Relaxed crystal structures

TaPt3 (P21/m), relaxed in r2SCAN+rVV10:
{"group": "P2_1/m", "cell": {"a": 4.878, "b": 5.544, "c": 9.294, "beta": 100.64}, "sites": [["Ta", "2e", 0.1209, 0.25, 0.3777], ["Ta", "2e", 0.2877, 0.25, 0.8729], ["Pt", "2e", 0.7074, 0.25, 0.1282], ["Pt", "2e", 0.8919, 0.25, 0.6244], ["Pt", "4f", 0.2085, 0.0013, 0.1228], ["Pt", "4f", 0.3803, 0.5013, 0.6258]]}

TaPt3 (I4/mmm), relaxed in r2SCAN+rVV10:
{"group": "I4/mmm", "cell": {"a": 3.924, "c": 8.019}, "sites": [["Ta", "2a", 0, 0, 0], ["Pt", "2b", 0, 0, 0.5], ["Pt", "4d", 0, 0.5, 0.25]]}

TaPt2 (Cmcm), relaxed in r2SCAN+rVV10:
{"group": "Cmcm", "cell": {"a": 8.41, "b": 4.796, "c": 4.747}, "sites": [["Ta", "4c", 0, 0.2696, 0.25], ["Pt", "8g", 0.3377, 0.2814, 0.25]]}

TaPt (P4/mmm), relaxed in r2SCAN+rVV10:
{"group": "P4/mmm", "cell": {"a": 3.476, "c": 2.736}, "sites": [["Ta", "1a", 0, 0, 0], ["Pt", "1d", 0.5, 0.5, 0.5]]}

TaPt (P4/mmm), relaxed in r2SCAN+rVV10:
{"group": "P4/mmm", "cell": {"a": 2.794, "c": 4.092}, "sites": [["Ta", "1a", 0, 0, 0], ["Pt", "1d", 0.5, 0.5, 0.5]]}

TaPt2 (Immm), relaxed in r2SCAN+rVV10:
{"group": "Immm", "cell": {"a": 2.821, "b": 8.5, "c": 3.913}, "sites": [["Ta", "2a", 0, 0, 0], ["Pt", "4g", 0, 0.3363, 0]]}

TaNiPt2 (I4/mmm), relaxed in PBE:
{"group": "I4/mmm", "cell": {"a": 3.882, "c": 7.859}, "sites": [["Ta", "2a", 0, 0, 0], ["Ni", "2b", 0, 0, 0.5], ["Pt", "4d", 0, 0.5, 0.25]]}

TaNiPt2 (I4/mmm), relaxed in r2SCAN+rVV10:
{"group": "I4/mmm", "cell": {"a": 3.84, "c": 7.777}, "sites": [["Ta", "2a", 0, 0, 0], ["Ni", "2b", 0, 0, 0.5], ["Pt", "4d", 0, 0.5, 0.25]]}

TaPt2Cu (I4/mmm), relaxed in PBE:
{"group": "I4/mmm", "cell": {"a": 3.941, "c": 7.78}, "sites": [["Ta", "2a", 0, 0, 0], ["Cu", "2b", 0, 0, 0.5], ["Pt", "4d", 0, 0.5, 0.25]]}

TaNiPt2 (Pmmn), relaxed in r2SCAN+rVV10:
{"group": "Pmmn", "origin": 2, "cell": {"a": 5.415, "b": 4.424, "c": 4.786}, "sites": [["Ta", "2a", 0.25, 0.25, 0.6532], ["Ni", "2b", 0.25, 0.75, 0.3331], ["Pt", "4f", 0.001, 0.25, 0.1743]]}

TaPt2Cu (Pmmn), relaxed in PBE:
{"group": "Pmmn", "origin": 2, "cell": {"a": 5.529, "b": 4.581, "c": 4.782}, "sites": [["Ta", "2a", 0.25, 0.25, 0.6613], ["Cu", "2b", 0.25, 0.75, 0.3249], ["Pt", "4f", -0.0011, 0.25, 0.1811]]}

HfTaPt6 (Pmm2), relaxed in PBE:
{"group": "Pmm2", "cell": {"a": 5.66, "b": 4.596, "c": 4.988}, "sites": [["Ta", "1a", 0, 0, 0.66], ["Hf", "1d", 0.5, 0.5, 0.3396], ["Pt", "1b", 0, 0.5, 0.3389], ["Pt", "1c", 0.5, 0, 0.6788], ["Pt", "2e", 0.2444, 0, 0.169], ["Pt", "2f", 0.2481, 0.5, 0.8326]]}

TaRhPt2 (Pmmn), relaxed in PBE:
{"group": "Pmmn", "origin": 2, "cell": {"a": 5.589, "b": 4.487, "c": 4.947}, "sites": [["Ta", "2a", 0.25, 0.25, 0.6592], ["Rh", "2b", 0.25, 0.75, 0.3336], ["Pt", "4f", 0.0013, 0.25, 0.1691]]}

TaPdPt2 (Pmmn), relaxed in r2SCAN+rVV10:
{"group": "Pmmn", "origin": 2, "cell": {"a": 5.531, "b": 4.555, "c": 4.851}, "sites": [["Ta", "2a", 0.25, 0.25, 0.6633], ["Pd", "2b", 0.25, 0.75, 0.3341], ["Pt", "4f", 0.0004, 0.25, 0.1719]]}
